Relaxed surfaces of TeWSb6Rb8Mo8O48 (C2)

Miller indices refer to the conventional cell with roughly a = 14.4 Å, b = 15.3 Å, c = 10.1 Å, beta = 90.0°. A slab's termination, or an adsorbate's site, needn't be the most stable one. Unless it was free, the lattice is the bulk crystal's, which may come from another functional.

A (021) slab (16 Mo, 96 O, 16 Rb, 12 Sb, 2 Te and 2 W atoms), relaxed in r2SCAN with the first 44 atoms held:
144
Lattice="14.4162 0 0 7.1534 12.6593 0 0 0 28.2866" pbc="T T F"
Mo 1.769 1.515 12.885
Mo 9.064 1.47 12.917
Mo 5.386 7.83 12.945
Mo 12.547 7.791 12.919
Rb 19.905 12.121 13.383
Rb 9.037 5.785 13.483
Rb 16.185 5.776 13.468
Rb 12.531 12.1 13.458
O 14.78 1.687 13.994
O 5.352 5.699 14.125
O 12.657 5.717 14.055
O 13.931 8.191 14.116
O 8.91 11.988 14.1
O 16.249 12.079 14.144
O 10.362 1.846 14.215
O 3.089 1.853 14.201
O 7.73 1.857 14.241
O 6.735 8.135 14.23
O 11.232 8.135 14.166
O 18.501 8.217 14.231
O 16.201 7.776 15.556
O 5.433 1.462 15.654
Mo 12.647 5.247 15.733
O 8.984 7.661 15.721
O 10.277 10.179 15.729
O 14.847 10.298 15.724
O 12.539 1.199 15.789
O 6.686 3.848 15.761
O 4.054 3.876 15.765
O 11.327 3.888 15.754
Mo 5.352 5.228 15.785
O 7.626 10.202 15.807
O 17.545 10.264 15.79
Mo 8.975 11.522 15.763
Mo 16.23 11.558 15.794
O 14.053 4.132 15.86
Sb 14.389 8.387 16.043
Sb 3.59 1.98 16.105
W 7.208 2.008 16.107
Sb 10.827 2.018 16.134
Sb 7.181 8.311 16.143
Sb 10.794 8.311 16.124
Sb 17.984 8.329 16.137
Te 14.416 1.944 16.192
O 19.594 10.016 7.648
O 16.235 4.004 7.887
O 8.646 4.099 7.942
O 12.61 10.239 7.895
O 14.843 6.639 8.086
Mo 19.647 9.881 9.307
O 8.923 12.46 9.254
O 5.135 6.13 9.443
O 12.493 6.188 9.442
O 16.08 12.404 9.409
O 10.272 2.228 9.487
O 14.796 2.237 9.492
Mo 8.85 3.611 9.528
Mo 16.174 3.573 9.491
O 11.151 8.528 9.537
Mo 12.52 9.855 9.517
O 3.095 2.218 9.568
O 7.589 2.174 9.602
O 6.59 8.663 9.631
W 14.325 6.632 9.704
O 13.812 8.55 9.703
O 18.281 8.606 9.677
Te 7.076 6.69 9.826
O 6.599 11.221 9.752
O 5.352 0.93 9.867
O 18.366 11.228 9.887
Sb 3.483 0.346 10.022
Sb 10.687 0.421 9.998
Sb 14.431 0.388 9.96
O 10.284 4.837 9.993
Sb 7.203 0.343 10.096
O 12.556 1.001 10.069
O 14.789 4.832 10.1
O 11.141 11.139 10.064
Sb 10.764 6.716 10.167
Sb 17.908 6.735 10.197
O 13.826 11.155 10.233
O 2.973 4.829 10.267
O 7.657 4.706 10.425
O 8.937 7.313 10.366
O 16.063 7.217 10.463
Rb 5.263 3.545 11.492
Rb 12.585 3.702 11.497
Rb 8.842 9.965 11.452
Rb 16.059 9.874 11.596
O 6.636 6.893 11.7
O 0.472 0.366 11.79
O 13.7 6.876 11.794
O 10.341 0.423 11.885
O 3.205 0.509 11.888
O 1.719 2.958 11.94
O 7.591 0.546 11.958
O 9.113 2.896 11.965
O 11.098 6.724 12.018
O 3.963 6.854 12.041
O 12.402 9.257 11.983
O 5.37 9.31 12.082
O 3.188 0.044 16.307
O 7.682 0.188 16.32
O 13.874 6.561 16.319
O 9.002 2.608 16.43
O 4.034 6.411 16.405
O 6.725 6.43 16.378
O 0.507 0.017 16.453
O 10.26 0.173 16.456
O 11.241 6.452 16.476
O 12.568 9.016 16.533
O 5.402 8.914 16.579
O 1.872 2.548 16.753
Rb 15.998 5.321 17.659
Rb 19.579 11.567 17.689
O 6.793 2.242 17.831
Rb 8.832 5.071 17.791
Rb 12.629 11.658 17.76
O 4.161 1.95 18.031
O 13.891 2.158 17.96
O 14.855 8.359 17.951
O 17.492 8.567 17.951
O 11.158 2.156 18.073
O 5.633 4.745 18.064
O 12.937 4.797 18.128
O 10.415 8.57 18.138
O 16.374 11.145 18.072
O 7.549 8.507 18.16
O 8.98 11.072 18.299
Mo 8.971 9.427 18.854
Mo 4.959 3.369 18.986
Mo 12.235 3.438 19.034
Mo 15.848 9.67 18.962
Rb 12.662 7.287 19.296
Rb 8.787 1.05 19.351
Rb 4.656 7.136 19.531
Rb 1.504 1.9 19.704
O 3.505 4.096 19.654
O 14.364 10.282 19.671
O 10.86 4.224 19.769
O 5.905 2.92 20.347
O 13.206 2.954 20.384
O 16.78 9.251 20.356
O 8.986 9.362 20.551

A (100) slab (16 Mo, 96 O, 16 Rb, 12 Sb, 2 Te and 2 W atoms), relaxed in r2SCAN with the first 68 atoms held:
144
Lattice="10.0635 0 0 0 15.3605 0 0 0 31.4842" pbc="T T F"
O 8.563 2.885 12.493
O 6.315 1.849 12.639
O 8.778 5.876 12.641
O 6.369 6.84 12.591
O 6.397 9.662 12.636
O 8.814 13.333 12.589
O 6.394 14.396 12.603
O 8.847 10.659 12.654
Rb 3.707 3.75 13.822
O 4.28 0.433 13.946
O 8.39 0.489 13.888
Mo 7.746 2.108 13.895
O 6.745 4.4 13.876
Mo 7.383 6.004 13.945
O 4.289 8.314 13.937
O 0.739 12.022 13.917
Rb 1.423 15.346 13.914
O 0.865 4.608 14.02
Rb 1.439 7.673 13.974
O 8.361 8.235 13.984
Mo 7.729 9.841 13.981
Rb 3.678 11.502 13.988
O 6.843 12.06 14.008
Mo 7.43 13.688 13.993
O 8.806 2.948 15.22
O 6.288 6.792 15.241
O 8.887 13.533 15.158
O 6.362 1.936 15.262
O 8.678 5.748 15.32
O 6.397 9.62 15.308
O 8.809 10.644 15.285
O 6.393 14.47 15.302
Sb 5.063 0.559 15.733
Sb 10.059 4.385 15.727
Sb 5.04 8.239 15.751
Sb 0.043 12.066 15.757
O 3.706 1.94 16.176
O 1.294 2.964 16.199
O 3.71 6.79 16.182
O 3.741 9.616 16.222
O 1.425 13.428 16.164
O 3.814 14.472 16.243
O 1.216 5.853 16.326
O 1.297 10.629 16.264
O 1.742 0.555 17.5
O 5.814 0.634 17.547
Mo 2.374 2.161 17.503
Rb 6.425 3.822 17.496
O 3.26 4.38 17.476
Mo 2.673 6.007 17.492
O 5.823 8.113 17.539
O 9.237 12.288 17.464
Mo 2.72 13.685 17.539
Rb 8.663 15.353 17.51
O 9.364 4.341 17.567
Rb 8.68 7.666 17.57
O 1.713 8.169 17.596
Mo 2.357 9.788 17.59
O 3.358 12.08 17.608
Rb 6.396 11.43 17.662
O 3.706 1.982 18.848
O 1.256 2.978 18.831
O 3.787 9.529 18.845
O 1.325 13.556 18.843
O 1.289 5.653 18.895
O 3.709 6.716 18.881
O 3.734 14.521 18.893
O 1.54 10.565 18.991
O 8.704 4.368 7.622
Sb 4.996 8.188 8.579
Sb 0.011 4.397 8.809
O 2.692 14.162 8.8
O 3.769 9.618 8.92
O 1.205 5.867 8.978
O 3.724 6.716 8.998
O 1.254 10.428 9.003
O 3.477 1.887 9.064
O 1.005 2.83 9.103
Rb 6.035 3.134 9.56
Mo 2.315 9.857 10.195
Mo 2.376 2.064 10.338
O 5.892 8.164 10.314
O 3.241 11.967 10.314
O 5.827 0.503 10.354
O 3.087 4.401 10.374
Mo 2.652 6.076 10.371
O 1.825 8.154 10.375
O 9.176 11.84 10.407
Mo 2.677 13.625 10.399
O 1.643 0.505 10.549
O 9.139 4.5 10.51
Rb 8.663 0.079 10.651
Rb 8.912 8.098 10.709
Rb 6.183 11.914 10.818
O 1.095 13.407 11.31
O 3.825 9.642 11.63
O 1.311 10.684 11.635
O 3.638 1.909 11.732
O 1.181 5.823 11.686
O 3.753 6.74 11.68
O 3.792 14.339 11.67
O 1.158 3.03 11.866
W 9.978 11.978 11.95
Sb 5.066 0.475 12.056
Sb 5.054 8.276 12.129
Te 10.045 4.422 12.217
Te 0.058 12.102 19.267
Sb 5.049 0.596 19.355
Sb 5.037 8.155 19.428
W 0.125 4.298 19.534
O 8.945 10.71 19.618
O 8.792 3.004 19.85
O 6.311 6.659 19.815
O 6.465 9.589 19.752
O 8.922 13.504 19.799
O 6.35 14.421 19.804
O 6.277 1.962 19.854
O 9.008 5.726 20.174
Rb 3.92 4.234 20.666
Rb 1.19 0.418 20.775
Rb 1.44 7.759 20.833
O 8.46 8.185 20.936
O 0.964 12.18 20.974
O 8.277 0.474 21.109
O 0.927 4.159 21.077
Mo 7.426 5.945 21.085
O 4.275 8.184 21.13
Mo 7.727 9.744 21.146
O 7.015 12.081 21.11
Mo 7.451 13.756 21.113
O 4.21 0.484 21.17
O 6.862 4.287 21.17
Mo 7.788 2.176 21.289
Rb 4.068 10.814 21.924
O 6.626 9.567 22.42
O 9.098 10.511 22.381
O 8.849 2.748 22.481
O 8.898 13.547 22.506
O 6.379 14.397 22.486
O 6.333 1.938 22.565
O 7.411 6.482 22.684
Sb 0.028 12.077 22.676
Sb 5.106 0.508 22.905
O 1.398 12.049 23.862

A (11-1) slab (16 Mo, 96 O, 16 Rb, 12 Sb, 2 Te and 2 W atoms), relaxed in r2SCAN with the first 60 atoms held:
144
Lattice="10.5329 0 0 -0.7048 14.5235 0 0 0 30.4953" pbc="T T F"
O 4.047 10.748 12.419
O 6.432 14.404 12.438
O 4.448 3.524 12.492
O 3.86 13.523 12.53
O 4.282 6.255 12.603
O 6.971 6.894 12.6
O 7.092 2.709 12.66
O 6.75 10.185 12.73
Rb 9.239 5.009 13.616
Mo 5.622 3.118 13.697
Mo 5.221 10.39 13.656
Rb 8.768 12.306 13.659
Rb 1.497 1.568 13.818
Rb 1.209 8.886 13.801
O 2.067 12.058 13.919
O 5.887 12.17 13.939
Sb 5.204 13.985 13.925
O 5.191 1.317 13.979
O 9.126 1.272 13.998
O 2.492 4.881 13.957
Sb 5.637 6.699 13.98
O 4.931 8.542 13.952
O 6.302 4.816 14.094
O 8.831 8.482 14.067
O 4.398 3.504 15.234
O 6.563 14.418 15.238
O 4.155 10.706 15.262
O 4.343 6.227 15.385
O 6.904 7.196 15.422
O 3.952 13.581 15.396
O 7.123 2.658 15.468
O 6.902 9.96 15.458
Mo 8.31 1.418 15.767
W 3.149 4.788 15.784
Mo 8.027 8.691 15.791
Sb 2.824 12.032 15.785
O 9.268 14.11 16.139
O 1.913 3.377 16.156
O 9.63 6.895 16.161
O 9.559 9.695 16.243
O 1.64 10.516 16.186
O 9.827 2.437 16.268
O 1.777 6.068 16.291
O 1.415 13.338 16.258
Rb 4.342 1.266 17.236
Rb 4.002 8.549 17.23
Rb 6.453 12.405 17.321
Mo -0.05 13.795 17.327
O 7.915 0.857 17.429
Mo 0.268 6.54 17.379
O 1.403 1.02 17.453
Rb 6.763 5.057 17.458
Sb 0.684 2.861 17.603
O -0.034 4.708 17.632
O 3.771 4.806 17.551
O 1.053 8.26 17.584
O 7.71 8.372 17.607
Sb 0.363 10.133 17.626
O 3.523 12.052 17.644
O -0.363 11.966 17.668
O 7.481 1.294 7.438
O 3.782 5.819 7.41
O 3.097 11.883 7.353
Rb 2.575 9.095 7.489
O 6.905 8.539 7.66
Sb 2.622 5.295 8.709
Mo 7.876 2.256 8.772
O 9.598 2.923 8.813
O 6.724 3.539 8.779
O 1.686 3.639 8.8
W 2.456 12.663 8.758
O 0.773 13.592 8.764
O 3.373 14.168 8.789
O 1.344 6.692 8.883
O 9.125 10.075 8.904
O 8.744 14.493 8.93
O 9.093 7.179 9.006
Mo 7.405 9.506 8.969
O 6.345 10.837 8.992
O 1.203 11.022 8.96
Rb 6.188 6.107 9.184
Rb 5.881 13.311 9.871
Mo -0.535 14.136 9.995
Rb 4.048 2.02 10.068
Mo -0.18 6.933 10.103
O 1.038 1.346 10.165
O 7.577 1.372 10.349
Sb 0.385 3.182 10.274
O -0.223 5.094 10.347
O 3.617 5.206 10.335
O 0.53 8.646 10.269
Sb -0.029 10.553 10.321
O 3.204 12.054 10.364
O 9.666 12.32 10.474
O 7.137 8.536 10.565
O 9.784 0.014 11.634
O 1.796 3.689 11.604
O 9.661 2.814 11.728
O 9.345 7.257 11.729
O 1.297 13.619 11.654
O 1.604 6.437 11.846
O 9.196 9.985 11.802
O 1.229 10.908 11.778
Mo 2.413 12.389 12.134
Sb 8.434 1.315 12.184
Mo 2.79 5.232 12.176
Te 8.044 8.556 12.29
O 9.62 6.835 18.808
O 9.311 14.173 18.811
O 9.99 2.367 19.031
O 1.992 3.324 18.977
O 1.76 6.102 18.963
O 1.659 10.588 19.013
O 9.703 9.671 19.092
O 1.482 13.398 19.078
Sb 8.379 8.261 19.524
Mo 2.669 12.14 19.463
Te 8.789 0.948 19.567
O 6.746 7.128 19.578
Mo 2.813 4.921 19.734
O 4.27 10.298 19.698
O 4.333 13.088 19.675
O 7.541 2.371 19.769
O 7.147 9.895 19.79
O 6.888 13.967 19.82
O 4.237 6.12 20.093
O 5.331 1.107 20.178
O 4.235 3.491 20.286
O 6.645 4.552 20.482
Mo 5.829 2.806 20.732
Rb 9.559 4.699 20.736
Rb 9.137 12.013 20.688
Rb 1.861 1.191 20.839
Rb 1.315 8.396 20.849
Mo 5.644 10.197 20.776
Sb 5.927 6.302 21.129
Sb 5.332 13.899 21.098
O 9.514 0.866 21.224
O 2.497 11.947 21.175
O 2.051 4.824 21.266
O 8.945 7.968 21.267
O 5.974 11.755 21.58
O 5.364 8.896 21.875
O 5.931 2.605 22.409

A (010) slab (16 Mo, 96 O, 16 Rb, 12 Sb, 2 Te and 2 W atoms), relaxed in r2SCAN with the first 56 atoms held:
144
Lattice="10.0635 0 0 0.0783 14.416 0 0 0 30.8205" pbc="T T F"
O 8.814 6.757 13.17
O 1.328 7.659 13.17
O 1.425 3.182 13.265
O 8.717 11.234 13.265
O 1.325 0.503 13.393
O 8.887 4.188 13.37
O 1.255 10.228 13.37
O 8.817 13.913 13.393
Mo 2.72 1.807 13.521
Mo 7.43 5.354 13.525
Mo 2.712 9.062 13.525
Mo 7.422 12.609 13.521
O 6.394 6.743 14.233
O 3.748 7.673 14.233
O 3.814 3.103 14.309
O 6.393 4.044 14.307
O 3.749 10.372 14.307
O 6.327 11.313 14.309
O 3.734 0.453 14.358
O 6.408 13.963 14.358
Rb 8.663 1.836 15.19
Rb 1.423 5.432 15.183
Rb 8.719 8.984 15.183
Rb 1.478 12.58 15.19
O 4.28 5.4 15.63
Sb 5.071 7.208 15.646
O 5.862 9.016 15.63
O 8.39 5.458 15.686
O 1.752 8.958 15.686
Sb 5.032 0 15.772
O 1.742 1.846 15.752
O 5.814 1.799 15.831
Sb 5.063 3.613 15.756
Sb 5.079 10.803 15.756
O 4.328 12.617 15.831
O 8.4 12.57 15.752
O 6.315 6.707 17.046
O 3.826 7.709 17.046
O 3.706 3.17 17.137
O 6.362 4.084 17.133
O 3.78 10.332 17.133
O 6.436 11.246 17.137
O 3.706 0.498 17.179
O 6.436 13.918 17.179
Mo 7.746 5.452 17.305
Mo 2.396 8.964 17.305
Mo 2.374 1.843 17.358
Mo 7.768 12.573 17.358
O 8.806 4.126 18.146
O 8.563 6.853 18.082
O 1.579 7.563 18.082
O 1.336 10.29 18.146
O 1.256 0.516 18.176
O 1.294 3.147 18.162
O 8.848 11.269 18.162
O 8.886 13.9 18.176
O 5.539 1.555 7.595
O 4.603 12.861 7.595
O 4.465 5.676 7.71
O 5.677 8.74 7.71
Sb 5.014 3.609 7.9
Sb 5.128 10.807 7.9
O 8.317 5.372 8.126
O 1.824 9.044 8.126
O 1.689 1.636 8.168
O 8.453 12.78 8.168
Sb 5.032 0 8.476
Sb 5.071 7.208 8.575
O 3.721 3.03 9.329
O 6.421 11.386 9.329
O 6.288 4.062 9.364
O 3.854 10.354 9.364
O 3.639 0.327 9.716
Mo 2.316 1.806 9.708
Mo 7.764 5.268 9.702
Mo 2.378 9.148 9.702
Mo 7.826 12.61 9.708
O 6.503 14.089 9.716
O 6.44 6.755 9.797
O 3.702 7.661 9.797
O 1.285 3.116 10.489
O 8.76 3.928 10.526
O 8.885 6.578 10.527
O 1.257 7.838 10.527
O 1.382 10.488 10.526
O 8.857 11.3 10.489
O 1.259 0.455 10.667
O 8.883 13.961 10.667
Rb 6.463 1.911 11.601
Rb 3.679 12.505 11.601
Rb 3.67 5.326 11.82
Rb 6.472 9.09 11.82
O 3.351 1.804 11.912
Sb 0.047 3.603 11.936
O 6.823 5.246 11.909
O 0.767 5.427 11.876
W 0.039 7.208 11.871
O 9.375 8.989 11.876
O 3.319 9.17 11.909
Sb 10.095 10.813 11.936
O 6.791 12.612 11.912
Te 0 0 12.019
O 9.314 1.776 12.122
O 0.828 12.64 12.122
Rb 6.351 1.744 18.919
Rb 3.755 5.54 18.943
Rb 6.387 8.876 18.943
Rb 3.791 12.672 18.919
O 0.759 5.438 19.371
O 6.64 5.57 19.407
O 3.502 8.846 19.407
O 9.383 8.978 19.371
O 3.44 1.693 19.479
O 9.296 1.795 19.543
O 0.846 12.621 19.543
O 6.702 12.723 19.479
Sb 10.066 3.593 19.605
Te 0.039 7.208 19.631
Sb 0.076 10.823 19.605
W 0 0 19.708
O 1.267 0.554 20.835
O 8.756 6.776 20.803
O 1.386 7.64 20.803
O 8.875 13.862 20.835
Mo 7.229 5.02 20.995
Mo 2.913 9.396 20.995
Mo 2.892 2.268 21.068
O 1.225 3.182 21.067
O 8.912 4.14 21.069
O 1.23 10.276 21.069
O 8.917 11.234 21.067
Mo 7.25 12.148 21.068
O 6.397 3.509 21.223
O 3.745 10.907 21.223
O 3.758 3.752 21.314
O 6.384 10.664 21.314
O 6.707 6.012 22.323
O 3.435 8.404 22.323
O 3.369 1.246 22.39
Rb 7.781 1.455 22.395
Rb 2.361 12.961 22.395
O 6.773 13.17 22.39
Rb 2.34 5.772 22.509
Rb 7.802 8.644 22.509
